Relaxed crystal structures

ZrCoSb (F-43m), relaxed in r2SCAN+rVV10:
{"group": "F-43m", "cell": {"a": 6.047}, "sites": [["Zr", "4a", 0, 0, 0], ["Sb", "4b", 0.5, 0.5, 0.5], ["Co", "4c", 0.25, 0.25, 0.25]]}

ZrPt2Sn3 (Pn-3m), relaxed in r2SCAN+rVV10:
{"group": "Pn-3m", "origin": 2, "cell": {"a": 6.399}, "sites": [["Zr", "2a", 0.25, 0.25, 0.25], ["Pt", "4b", 0, 0, 0], ["Sn", "6d", 0.25, 0.75, 0.75]]}

Zr4Pt7Zn5 (P-43m), relaxed in r2SCAN+rVV10:
{"group": "P-43m", "cell": {"a": 6.395}, "sites": [["Zn", "1a", 0, 0, 0], ["Pt", "1b", 0.5, 0.5, 0.5], ["Pt", "3c", 0, 0.5, 0.5], ["Pt", "3d", 0.5, 0, 0], ["Zr", "4e", 0.2528, 0.2528, 0.2528], ["Zn", "4e", 0.7535, 0.7535, 0.7535]]}

ZrPt2Sn3 (P-4m2), relaxed in r2SCAN+rVV10:
{"group": "P-4m2", "cell": {"a": 4.512, "c": 12.902}, "sites": [["Pt", "1a", 0, 0, 0], ["Pt", "2f", 0.5, 0.5, 0.2444], ["Pt", "1d", 0, 0, 0.5], ["Zr", "2g", 0, 0.5, 0.1231], ["Sn", "2g", 0, 0.5, 0.8767], ["Sn", "2g", 0, 0.5, 0.3697], ["Sn", "2g", 0, 0.5, 0.623]]}

ZrRh2SnSb2 (P-4m2), relaxed in r2SCAN+rVV10:
{"group": "P-4m2", "cell": {"a": 4.448, "c": 12.788}, "sites": [["Rh", "1a", 0, 0, 0], ["Rh", "2f", 0.5, 0.5, 0.2439], ["Rh", "1d", 0, 0, 0.5], ["Zr", "2g", 0, 0.5, 0.1247], ["Sb", "2g", 0, 0.5, 0.8787], ["Sb", "2g", 0, 0.5, 0.3701], ["Sn", "2g", 0, 0.5, 0.6249]]}

ZrIr2SnSb2 (P-4m2), relaxed in r2SCAN+rVV10:
{"group": "P-4m2", "cell": {"a": 4.47, "c": 12.787}, "sites": [["Ir", "1a", 0, 0, 0], ["Ir", "2f", 0.5, 0.5, 0.2458], ["Ir", "1d", 0, 0, 0.5], ["Zr", "2g", 0, 0.5, 0.1251], ["Sb", "2g", 0, 0.5, 0.878], ["Sb", "2g", 0, 0.5, 0.3711], ["Sn", "2g", 0, 0.5, 0.6243]]}

ZrRh2SnSb2 (P-4m2), relaxed in r2SCAN+rVV10:
{"group": "P-4m2", "cell": {"a": 4.458, "c": 25.429}, "sites": [["Rh", "1a", 0, 0, 0], ["Rh", "2f", 0.5, 0.5, 0.1233], ["Rh", "2e", 0, 0, 0.2458], ["Rh", "2f", 0.5, 0.5, 0.3755], ["Rh", "1d", 0, 0, 0.5], ["Zr", "2g", 0, 0.5, 0.0612], ["Sb", "2g", 0, 0.5, 0.9382], ["Sb", "2g", 0, 0.5, 0.1842], ["Zr", "2g", 0, 0.5, 0.8147], ["Sn", "2g", 0, 0.5, 0.3112], ["Sb", "2g", 0, 0.5, 0.6912], ["Sb", "2g", 0, 0.5, 0.4373], ["Sn", "2g", 0, 0.5, 0.5635]]}

ZrRh2SnSb2 (P-42m), relaxed in r2SCAN+rVV10:
{"group": "P-42m", "cell": {"a": 6.333, "c": 12.139}, "sites": [["Rh", "1a", 0, 0, 0], ["Rh", "1d", 0.5, 0.5, 0], ["Rh", "4m", 0, 0.5, 0.2547], ["Rh", "2f", 0.5, 0, 0.5], ["Zr", "4n", 0.2502, 0.2502, 0.1304], ["Sb", "4n", 0.2502, 0.2502, 0.8729], ["Sb", "4n", 0.1635, 0.1635, 0.3759], ["Sn", "4n", 0.3393, 0.3393, 0.6192]]}
